Relaxed structures from a DFT study of the reaction NH3(g) → NH2* + H* (dissociative adsorption) at two neighbouring top atoms (bare Si and bare Si) on otherwise H-covered 4H-SiC(0001)

They can include metastable forms and reference structures, such as a clean host or a free molecule. Learned potentials proposed many of the starting structures, and made any amorphous part.

A slab (C48H25NSi48), relaxed in r2SCAN+rVV10 with the first 36 atoms held:
122
Lattice="10.6518 0 0 -5.3259 9.2247 0 0 0 25" pbc="T T F"
H 1.775 0 6
H 7.101 0 6
H -0.888 1.538 6
H 4.438 1.538 6
H 1.775 3.075 6
H 7.101 3.075 6
H -0.888 4.612 6
H 4.438 4.612 6
H -3.551 6.15 6
H 1.775 6.15 6
H -0.888 7.687 6
H 4.438 7.687 6
C 1.775 0 7.08
C 7.101 0 7.08
C -0.888 1.538 7.08
C 4.438 1.538 7.08
C 1.775 3.075 7.08
C 7.101 3.075 7.08
C -0.888 4.612 7.08
C 4.438 4.612 7.08
C -3.551 6.15 7.08
C 1.775 6.15 7.08
C -0.888 7.687 7.08
C 4.438 7.687 7.08
Si 3.551 0 7.707
Si 8.877 0 7.707
Si 0.888 1.538 7.707
Si 6.213 1.538 7.707
Si -1.775 3.075 7.707
Si 3.551 3.075 7.707
Si 0.888 4.612 7.707
Si 6.213 4.612 7.707
Si -1.775 6.15 7.707
Si 3.551 6.15 7.707
Si -4.438 7.687 7.707
Si 0.888 7.687 7.707
C 3.551 0 9.589
C 8.875 -0.001 9.587
C 0.887 1.538 9.588
C 6.213 1.537 9.588
C -1.775 3.075 9.588
C 3.551 3.076 9.588
C 0.888 4.613 9.588
C 6.214 4.613 9.589
C -1.775 6.149 9.589
C 3.55 6.149 9.59
C -4.438 7.686 9.588
C 0.887 7.687 9.589
Si 5.327 0 10.221
Si 2.663 1.54 10.222
Si 7.989 1.538 10.221
Si 0.001 3.078 10.224
Si 5.326 3.075 10.224
Si -2.663 4.612 10.223
Si 2.662 4.611 10.228
Si 0.001 6.148 10.226
Si 5.325 6.149 10.223
Si -2.662 7.687 10.22
Si 2.662 7.686 10.222
Si 5.325 9.224 10.218
C 5.327 0 12.114
C 2.663 1.54 12.11
C 7.99 1.538 12.111
C -0.001 3.079 12.112
C 5.326 3.076 12.109
C -2.662 4.612 12.114
C 2.662 4.612 12.118
C 0.002 6.147 12.114
C 5.325 6.149 12.119
C -2.663 7.688 12.114
C 2.661 7.684 12.114
C 5.324 9.223 12.103
Si 3.552 0.006 12.726
Si 0.887 1.548 12.734
Si 6.214 1.542 12.736
Si -1.771 3.076 12.741
Si 6.214 4.608 12.741
Si -1.771 6.147 12.737
Si 3.546 6.146 12.746
Si 0.886 7.683 12.74
Si 6.211 7.688 12.726
Si 3.55 9.223 12.73
Si 3.545 3.077 12.759
Si 0.894 4.604 12.77
C 3.547 0.006 14.63
C 0.881 1.534 14.595
C 6.217 1.537 14.623
C -1.77 3.075 14.631
C 3.554 3.077 14.622
C 0.891 4.606 14.641
C 6.217 4.613 14.629
C -1.774 6.148 14.625
C 3.549 6.147 14.637
C -4.437 7.688 14.638
C 0.885 7.688 14.63
C 3.545 9.221 14.616
Si 1.763 0.021 15.118
Si 7.099 0 15.237
Si -0.879 1.532 15.219
Si 4.441 1.566 15.232
Si 7.106 3.074 15.243
Si 4.434 4.597 15.249
Si -3.543 6.14 15.235
Si -0.888 7.682 15.227
Si 4.424 7.688 15.229
Si -0.868 4.61 15.253
Si 1.764 6.135 15.256
Si 1.783 3.065 15.461
H 7.108 0.003 16.731
H -0.869 1.505 16.717
H 4.445 1.531 16.73
H 7.1 3.07 16.736
H -0.905 4.624 16.744
H 4.449 4.608 16.742
H -3.543 6.164 16.734
H 1.771 6.166 16.747
H -0.912 7.697 16.729
H 4.447 7.716 16.731
N 1.766 0.205 16.997
H 1.779 1.261 17.123
H -4.396 9.052 17.44
H -2.738 9.036 17.451

A slab (C48H25NSi48), relaxed in r2SCAN+rVV10 with the first 36 atoms held:
122
Lattice="10.6518 0 0 -5.3259 9.2247 0 0 0 25" pbc="T T F"
H 1.775 0 6
H 7.101 0 6
H -0.888 1.538 6
H 4.438 1.538 6
H 1.775 3.075 6
H 7.101 3.075 6
H -0.888 4.612 6
H 4.438 4.612 6
H -3.551 6.15 6
H 1.775 6.15 6
H -0.888 7.687 6
H 4.438 7.687 6
C 1.775 0 7.08
C 7.101 0 7.08
C -0.888 1.538 7.08
C 4.438 1.538 7.08
C 1.775 3.075 7.08
C 7.101 3.075 7.08
C -0.888 4.612 7.08
C 4.438 4.612 7.08
C -3.551 6.15 7.08
C 1.775 6.15 7.08
C -0.888 7.687 7.08
C 4.438 7.687 7.08
Si 3.551 0 7.707
Si 8.877 0 7.707
Si 0.888 1.538 7.707
Si 6.213 1.538 7.707
Si -1.775 3.075 7.707
Si 3.551 3.075 7.707
Si 0.888 4.612 7.707
Si 6.213 4.612 7.707
Si -1.775 6.15 7.707
Si 3.551 6.15 7.707
Si -4.438 7.687 7.707
Si 0.888 7.687 7.707
C 8.877 0 9.589
C 0.887 1.537 9.589
C 6.214 1.538 9.588
C 3.551 3.074 9.589
C 8.875 3.075 9.588
C 0.888 4.613 9.588
C 6.213 4.612 9.589
C -1.775 6.151 9.59
C 3.551 6.15 9.589
C -4.438 7.687 9.589
C 0.888 7.687 9.589
C -1.775 9.224 9.589
Si 5.326 0 10.224
Si 2.663 1.535 10.223
Si 7.989 1.537 10.222
Si -0.001 3.076 10.219
Si 5.326 3.075 10.221
Si -2.664 4.614 10.223
Si 2.664 4.613 10.219
Si -0.001 6.151 10.222
Si 5.327 6.151 10.225
Si -2.664 7.688 10.228
Si 2.663 7.688 10.223
Si -5.325 9.223 10.225
C 5.326 -0.001 12.109
C 2.663 1.535 12.112
C 7.99 1.537 12.113
C -0.002 3.076 12.104
C 5.327 3.074 12.115
C -2.665 4.615 12.114
C 2.663 4.612 12.113
C -0.001 6.152 12.117
C 5.327 6.152 12.111
C -2.664 7.687 12.117
C 2.664 7.688 12.115
C 5.326 9.222 12.114
Si 8.881 0 12.743
Si 0.888 1.527 12.74
Si 6.214 1.532 12.737
Si -1.776 3.077 12.731
Si 3.552 3.069 12.725
Si 0.884 4.612 12.722
Si 6.211 4.617 12.739
Si -1.78 6.155 12.746
Si 3.556 6.152 12.735
Si 0.888 7.692 12.74
Si -4.432 7.694 12.769
Si -1.782 9.221 12.76
C 8.882 0.001 14.636
C 0.883 1.539 14.609
C 6.216 1.537 14.627
C 3.546 3.069 14.632
C 8.871 3.079 14.618
C 0.889 4.611 14.632
C 6.211 4.611 14.629
C -1.778 6.153 14.637
C 3.552 6.151 14.623
C -4.435 7.691 14.634
C 0.891 7.686 14.63
C -1.773 9.221 14.621
Si 1.763 3.053 15.114
Si 7.106 0 15.245
Si -0.879 1.544 15.22
Si 4.437 1.506 15.229
Si 7.098 3.076 15.238
Si -0.902 4.614 15.229
Si 4.44 4.618 15.229
Si 1.784 6.158 15.224
Si -0.894 7.703 15.25
Si 7.089 6.166 15.254
Si 4.461 7.688 15.252
Si 1.784 -0.001 15.481
H 7.099 0.002 16.738
H 4.432 1.543 16.73
H -0.868 1.578 16.723
H 7.107 3.073 16.732
H -0.872 4.589 16.729
H 4.413 4.605 16.729
H 1.785 6.124 16.728
H 7.094 6.135 16.746
H -0.875 7.693 16.742
H 4.426 7.67 16.744
N 1.759 3.012 17.02
H 0.922 2.52 17.346
H 2.558 2.467 17.352
H 1.786 3.946 17.433
